Relaxed structures: Pnma IrGe(011) on Fm-3m Cu(100)

2 cells of IrGe(011) on 12 of Cu(100), with [01-1] along [010]; the film is strained by −0.7% and −3.7% in the plane and +2.6% along its normal. The learned potential PET-MAD placed the film on the substrate, for up to three pairs of terminations. DFT then relaxed up to 6 Å on each side of the interface, with the rest of the substrate held and the rest of the film rigid, and the same atoms of each slab alone.

The interface (84 Cu, 32 Ge and 32 Ir atoms), relaxed in r2SCAN+rVV10:
148
Lattice="-5.0479 5.0479 0 -7.5718 -7.5718 0 0 0 38.4" pbc="T T F"
Cu -7.572 -5.049 7.465
Cu -10.096 -2.525 7.465
Cu -7.572 -2.525 7.465
Cu -5.048 -2.525 7.465
Cu -10.096 -0.001 7.465
Cu -7.572 -0.001 7.465
Cu -5.048 -0.001 7.465
Cu -2.524 -0.001 7.465
Cu -7.572 2.523 7.465
Cu -5.048 2.523 7.465
Cu -2.524 2.523 7.465
Cu -5.048 5.047 7.465
Cu -6.311 -6.311 9.183
Cu -8.834 -3.787 9.183
Cu -6.311 -3.787 9.183
Cu -3.787 -3.787 9.183
Cu -8.834 -1.263 9.183
Cu -6.31 -1.263 9.183
Cu -3.787 -1.263 9.183
Cu -1.263 -1.263 9.183
Cu -6.31 1.261 9.183
Cu -3.787 1.261 9.183
Cu -1.263 1.261 9.183
Cu -3.787 3.784 9.183
Cu -7.571 -7.571 10.961
Cu -10.095 -5.047 10.961
Cu -7.571 -5.047 10.961
Cu -5.047 -5.047 10.961
Cu -10.095 -2.523 10.961
Cu -7.571 -2.523 10.961
Cu -5.047 -2.523 10.961
Cu -2.523 -2.523 10.961
Cu -7.571 0.001 10.961
Cu -5.047 0.001 10.961
Cu -2.523 0.001 10.961
Cu -5.047 2.525 10.961
Cu -6.31 -6.31 12.715
Cu -8.834 -3.786 12.715
Cu -6.31 -3.786 12.715
Cu -3.786 -3.786 12.715
Cu -8.834 -1.262 12.715
Cu -6.31 -1.262 12.715
Cu -3.786 -1.262 12.715
Cu -1.262 -1.262 12.715
Cu -6.31 1.262 12.715
Cu -3.786 1.262 12.715
Cu -1.262 1.262 12.715
Cu -3.786 3.786 12.715
Cu -10.095 -5.041 14.431
Cu -10.05 -2.496 14.445
Cu -2.548 -0.046 14.435
Cu -5.045 5.045 14.431
Cu -7.552 -5.024 14.478
Cu -5.022 -5.014 14.511
Cu -7.554 -2.488 14.519
Cu -5.047 -2.516 14.525
Cu -2.562 -2.544 14.518
Cu -7.585 -0.005 14.519
Cu -5.081 -0.03 14.509
Cu -5.07 2.503 14.486
Cu -11.317 -3.744 16.142
Cu -1.293 1.228 16.121
Cu -8.856 -3.772 16.23
Cu -11.325 -1.299 16.17
Cu -1.279 -1.23 16.22
Cu -3.734 1.219 16.158
Cu -6.295 -3.758 16.288
Cu -6.357 1.225 16.278
Cu -3.797 -3.759 16.406
Cu -6.328 -1.268 16.401
Cu -3.823 -1.252 16.359
Cu -8.841 -1.214 16.358
Cu -4.851 2.522 17.716
Cu -7.617 -5.298 17.772
Cu -7.649 -2.626 18.025
Cu -10.314 -2.532 18.023
Cu -2.469 0.255 18.019
Cu -7.461 2.61 18.026
Cu -5.17 -4.96 18.1
Cu -5.123 0.097 18.093
Cu -9.983 -4.892 18.167
Cu -5.163 4.88 18.188
Cu -5.054 -2.495 18.381
Cu -7.59 0.027 18.356
Ge -9.251 -1.321 19.748
Ge -7.341 -4.381 19.808
Ge -3.666 -0.789 19.751
Ge -5.643 2.372 19.812
Ir -11.664 -1.576 20.282
Ir -3.409 1.621 20.312
Ir -7.118 -2.099 20.524
Ir -7.927 2.131 20.54
Ir -9.513 -3.649 20.598
Ir -1.337 -0.517 20.62
Ir -5.084 -4.337 20.782
Ir -5.697 0.103 20.779
Ge -8.805 -5.845 21.599
Ge -4.18 3.822 21.603
Ge -4.956 -2.079 21.772
Ge -7.951 -0.033 21.773
Ge -6.061 -5.739 22.636
Ge -4.3 1.075 22.645
Ge -8.143 -2.774 22.664
Ge -2.21 -1.889 22.675
Ir -5.955 -3.452 23.647
Ir -10.391 -2.822 23.63
Ir -2.164 0.361 23.629
Ir -6.583 0.97 23.652
Ir -8.17 -5.016 23.862
Ir -5.016 3.185 23.87
Ir -4.361 -1.218 23.952
Ir -8.815 -0.628 23.952
Ge -7.451 -7.165 24.855
Ge -3.656 -3.39 24.865
Ge -6.645 -1.332 24.868
Ge -2.866 2.466 24.859
Ge -6.818 -4.012 25.881
Ge -9.805 -1.955 25.888
Ge -3.032 -0.226 25.881
Ge -6.019 1.831 25.888
Ir -9.088 -4.119 26.805
Ir -5.302 -0.333 26.805
Ir -9.703 0.321 26.803
Ir -5.917 4.107 26.803
Ir -6.861 -6.306 27.083
Ir -3.075 -2.52 27.083
Ir -7.512 -1.911 27.089
Ir -3.726 1.874 27.089
Ge -11.241 -3.441 28.05
Ge -7.456 0.345 28.05
Ge -5.327 -2.579 28.052
Ge -1.541 1.207 28.052
Ge -5.501 -5.321 29.052
Ge -8.496 -3.272 29.057
Ge -1.715 -1.535 29.052
Ge -4.71 0.514 29.057
Ir -7.767 -5.457 30.033
Ir -3.981 -1.671 30.033
Ir -8.357 -1.004 30.032
Ir -4.571 2.782 30.032
Ir -6.278 -3.186 30.207
Ir -10.629 -2.489 30.204
Ir -2.493 0.6 30.207
Ir -6.843 1.297 30.204
Ge -9.841 -4.643 30.995
Ge -4.125 -3.976 30.991
Ge -6.055 -0.857 30.995
Ge -0.339 -0.19 30.991

The strained slab of Pnma IrGe(011) alone (32 Ge and 32 Ir atoms), relaxed in r2SCAN+rVV10:
64
Lattice="-5.0479 5.0479 0 -7.5718 -7.5718 0 0 0 25.6" pbc="T T F"
Ge -7.457 -4.41 7.136
Ge -9.409 -1.313 7.136
Ge -3.671 -0.624 7.136
Ge -5.623 2.473 7.136
Ir -6.689 -6.583 7.924
Ir -2.903 -2.797 7.924
Ir -7.236 -2.081 7.923
Ir -3.45 1.705 7.922
Ir -5.166 -4.277 8.153
Ir -9.542 -3.604 8.152
Ir -1.38 -0.491 8.153
Ir -5.756 0.182 8.152
Ge -8.826 -5.798 9.088
Ge -5.04 -2.012 9.088
Ge -8.02 0.055 9.091
Ge -4.234 3.841 9.091
Ge -6.04 -5.669 10.092
Ge -8.151 -2.73 10.091
Ge -2.254 -1.883 10.092
Ge -4.365 1.056 10.091
Ir -5.97 -3.404 11.087
Ir -10.414 -2.802 11.091
Ir -2.184 0.382 11.087
Ir -6.628 0.983 11.091
Ir -8.174 -4.995 11.322
Ir -4.388 -1.21 11.322
Ir -8.823 -0.599 11.325
Ir -5.037 3.187 11.325
Ge -7.48 -7.154 12.297
Ge -3.694 -3.369 12.297
Ge -6.664 -1.291 12.302
Ge -2.878 2.495 12.302
Ge -6.848 -3.983 13.314
Ge -9.834 -1.926 13.321
Ge -3.062 -0.197 13.314
Ge -6.048 1.86 13.321
Ir -9.118 -4.09 14.239
Ir -5.332 -0.304 14.239
Ir -9.733 0.35 14.236
Ir -5.947 4.136 14.236
Ir -6.89 -6.277 14.516
Ir -3.104 -2.491 14.516
Ir -7.542 -1.882 14.522
Ir -3.756 1.904 14.522
Ge -11.271 -3.412 15.483
Ge -5.356 -2.55 15.485
Ge -7.485 0.374 15.483
Ge -1.571 1.236 15.485
Ge -5.53 -5.292 16.485
Ge -8.525 -3.242 16.49
Ge -1.744 -1.506 16.485
Ge -4.739 0.543 16.49
Ir -7.796 -5.428 17.466
Ir -4.01 -1.642 17.466
Ir -8.387 -0.974 17.465
Ir -4.601 2.811 17.465
Ir -6.308 -3.157 17.64
Ir -10.659 -2.459 17.637
Ir -2.522 0.629 17.64
Ir -6.873 1.326 17.637
Ge -9.87 -4.613 18.428
Ge -4.155 -3.946 18.424
Ge -6.084 -0.828 18.428
Ge -0.369 -0.161 18.424
